Relaxed structures from a DFT study of the asymmetric 48.9° grain boundary (1 -4 0)/(-10 -2 7) (Σ51) in CsCl-type RuAl

They can include metastable forms and reference structures, such as a clean host or a free molecule. Learned potentials proposed many of the starting structures, and made any amorphous part.

A form of the boundary (121 Al and 121 Ru atoms), relaxed in r2SCAN:
242
Lattice="8.9491 0 0.0003 0 12.2994 0.0008 -1.6076 3.2545 29.9389" pbc="T T T"
Al 4.475 0 0
Al 7.454 0.009 0.007
Ru 0 7.589 0.35
Ru 2.989 7.588 0.346
Ru 5.96 7.582 0.359
Al 1.499 2.908 0.728
Al 4.466 2.901 0.731
Al 7.458 2.897 0.725
Ru -0.005 10.489 1.08
Ru 2.991 10.491 1.082
Ru 5.966 10.498 1.091
Al 1.497 5.784 1.447
Al 4.47 5.788 1.466
Al 7.457 5.79 1.457
Ru 0.015 1.085 1.803
Ru 2.978 1.086 1.804
Ru 5.964 1.094 1.817
Al 1.503 8.663 2.129
Al 4.478 8.665 2.152
Al 7.443 8.667 2.15
Ru -0.008 3.984 2.548
Ru 2.977 3.997 2.549
Ru 5.972 3.98 2.544
Al 1.493 11.577 2.875
Al 4.474 11.596 2.911
Al 7.463 11.613 2.901
Ru 0.019 6.859 3.247
Ru 2.968 6.865 3.287
Ru 5.957 6.866 3.273
Al 7.521 2.138 3.598
Al 1.483 2.212 3.618
Al 4.434 2.176 3.604
Ru 0.021 9.757 3.906
Ru 2.984 9.731 3.95
Ru 5.943 9.77 3.957
Al 1.449 5.054 4.377
Al 4.477 5.098 4.36
Al 7.458 5.107 4.363
Ru 2.942 12.691 4.712
Ru 0.081 12.711 4.768
Ru 5.967 12.7 4.781
Al 7.501 7.974 4.96
Al 1.427 8.012 5.073
Al 4.495 7.951 5.067
Ru 6.028 3.227 5.325
Ru 0.002 3.25 5.527
Ru 2.938 3.258 5.48
Al 7.537 10.837 5.538
Al 1.517 10.79 5.668
Al 4.337 10.803 5.718
Ru -0.09 6.203 6.197
Ru 2.882 6.188 6.195
Al 4.45 1.509 6.427
Ru 6.045 6.372 6.398
Al 7.542 1.513 6.614
Al 1.508 1.45 6.758
Al 4.651 4.338 6.922
Ru 6.14 9.068 6.866
Ru 3.088 8.968 6.97
Ru -0.159 9.173 6.963
Al 7.431 4.355 7.154
Ru 6.042 11.765 7.276
Al 1.339 4.25 7.38
Ru -0.086 11.771 7.511
Al 1.266 7.428 7.801
Al 2.153 10.862 8.217
Ru 3.422 2.89 8.424
Ru 3.18 5.727 8.472
Al 5.088 7.656 8.655
Ru 4.593 10.251 8.674
Ru -0.101 2.41 8.764
Ru 7.729 7.307 8.848
Al 4.263 12.791 8.817
Ru 5.73 5.211 8.975
Al 6.054 2.736 9.091
Al 7.228 9.926 9.138
Ru 6.946 12.713 9.267
Al 8.226 4.858 9.631
Ru 0.697 9.473 9.669
Al 0.348 12.125 9.889
Ru 1.709 4.473 10.09
Al 1.202 6.956 10.248
Al 2.153 1.952 10.341
Ru 2.723 11.711 10.443
Al 3.129 9.193 10.566
Ru 3.73 6.666 10.695
Al 4.175 4.089 10.75
Ru 4.687 1.622 10.915
Ru 5.63 8.855 10.936
Al 5.201 11.401 11.043
Al 6.233 6.363 11.187
Ru 6.668 3.791 11.346
Ru 7.647 11.014 11.486
Al 7.119 1.285 11.647
Al 8.136 8.48 11.574
Ru -0.315 5.943 11.842
Al 0.188 3.434 11.988
Ru 0.665 13.218 12.057
Al 1.154 10.636 12.167
Ru 1.686 8.14 12.327
Al 2.174 5.586 12.465
Ru 2.663 3.081 12.563
Al 3.171 12.858 12.707
Ru 3.669 10.306 12.813
Ru 4.68 5.254 13.004
Al 4.199 7.817 12.958
Al 5.173 2.72 13.202
Al 6.155 9.929 13.339
Ru 5.648 12.457 13.324
Ru 6.679 7.432 13.47
Al 7.136 4.897 13.676
Ru 7.671 2.376 13.807
Al 8.134 12.083 13.839
Ru -0.318 9.564 13.958
Al 0.188 7.058 14.147
Ru 0.679 4.537 14.271
Al 1.196 1.986 14.363
Ru 1.674 11.744 14.46
Al 2.166 9.225 14.64
Ru 2.671 6.692 14.724
Al 3.2 4.179 14.827
Ru 3.671 1.628 14.969
Al 4.142 11.377 15.112
Ru 4.671 8.864 15.215
Al 5.177 6.331 15.299
Ru 5.668 3.812 15.479
Al 6.146 13.57 15.575
Ru 6.663 11.019 15.668
Al 7.155 8.498 15.792
Ru 7.661 5.992 15.981
Al -0.792 3.472 16.1
Ru -0.328 13.18 16.132
Al 0.207 10.659 16.262
Ru 0.664 8.124 16.469
Ru 1.694 3.099 16.615
Al 1.188 5.626 16.6
Al 2.169 12.836 16.737
Ru 2.662 10.302 16.935
Al 3.143 7.739 16.981
Ru 3.673 5.25 17.126
Al 4.172 2.697 17.231
Ru 4.68 12.475 17.376
Al 5.169 9.97 17.474
Ru 5.656 7.416 17.612
Al 6.188 4.92 17.772
Ru 6.678 2.338 17.882
Al 7.154 12.122 17.951
Ru 7.658 9.613 18.097
Al 0.223 14.271 18.292
Al -0.794 7.075 18.365
Ru -0.305 4.541 18.453
Ru 0.674 11.765 18.593
Al 1.11 9.193 18.752
Al 2.141 4.155 18.896
Ru 1.712 6.701 19.003
Ru 2.656 13.934 19.024
Ru 3.612 8.89 19.244
Al 3.167 11.467 19.188
Al 4.214 6.363 19.373
Ru 4.62 3.845 19.496
Al 5.189 13.604 19.598
Al 6.14 8.6 19.691
Ru 5.633 11.082 19.848
Al 6.994 3.43 20.049
Ru 6.645 6.083 20.27
Al -0.883 10.698 20.307
Ru 0.397 2.842 20.671
Al 0.114 5.63 20.801
Al 1.289 12.82 20.848
Ru 1.612 10.345 20.964
Al 3.08 2.765 21.122
Ru -0.386 8.249 21.091
Ru 7.443 13.146 21.175
Ru 2.749 5.305 21.265
Al 2.254 7.9 21.284
Ru 4.162 9.829 21.467
Ru 3.92 12.666 21.514
Al 5.19 4.694 21.722
Al 6.077 8.128 22.138
Ru 7.428 3.785 22.428
Al 6.003 11.306 22.558
Ru 1.3 3.79 22.663
Al -0.089 11.201 22.785
Ru 7.502 6.383 22.976
Ru 4.254 6.588 22.969
Al 2.691 11.217 23.017
Ru 1.203 6.488 23.073
Al 5.834 14.105 23.181
Al -0.199 14.043 23.325
Ru 1.298 9.184 23.541
Al 2.892 14.047 23.512
Ru 4.461 9.368 23.744
Ru 7.432 9.353 23.742
Al 3.005 4.753 24.221
Al 5.825 4.766 24.27
Al -0.194 4.719 24.401
Ru 7.34 12.306 24.412
Ru 4.404 12.298 24.459
Ru 1.315 12.329 24.614
Al 5.915 7.544 24.865
Al 2.847 7.605 24.871
Al -0.159 7.582 24.979
Ru 7.262 2.845 25.171
Ru 1.375 2.856 25.158
Ru 4.401 2.865 25.227
Al -0.116 10.449 25.576
Al 2.866 10.457 25.578
Al 5.894 10.502 25.562
Ru 1.399 5.786 25.982
Ru 4.359 5.824 25.988
Ru 7.322 5.799 26.033
Al 5.86 13.344 26.321
Al -0.179 13.418 26.341
Al 2.908 13.38 26.335
Ru 1.386 8.689 26.665
Ru 4.374 8.691 26.652
Ru 7.323 8.696 26.692
Al -0.121 3.943 27.038
Al 2.868 3.96 27.028
Al 5.849 3.979 27.064
Ru 1.37 11.576 27.395
Ru 4.365 11.559 27.389
Ru 7.35 11.572 27.391
Al -0.101 6.889 27.789
Al 2.865 6.891 27.787
Al 5.84 6.893 27.81
Ru 1.378 14.462 28.121
Ru 4.364 14.47 28.135
Ru 7.327 14.471 28.135
Al -0.115 9.766 28.482
Al 2.873 9.768 28.473
Al 5.846 9.771 28.492
Ru 1.377 5.058 28.848
Ru 4.351 5.065 28.857
Ru 7.348 5.067 28.859
Al 5.843 12.648 29.21
Al -0.116 12.659 29.214
Al 2.877 12.654 29.208
Ru 1.382 7.973 29.579
Ru 4.353 7.968 29.593
Ru 7.343 7.967 29.589
Al -0.111 15.547 29.932
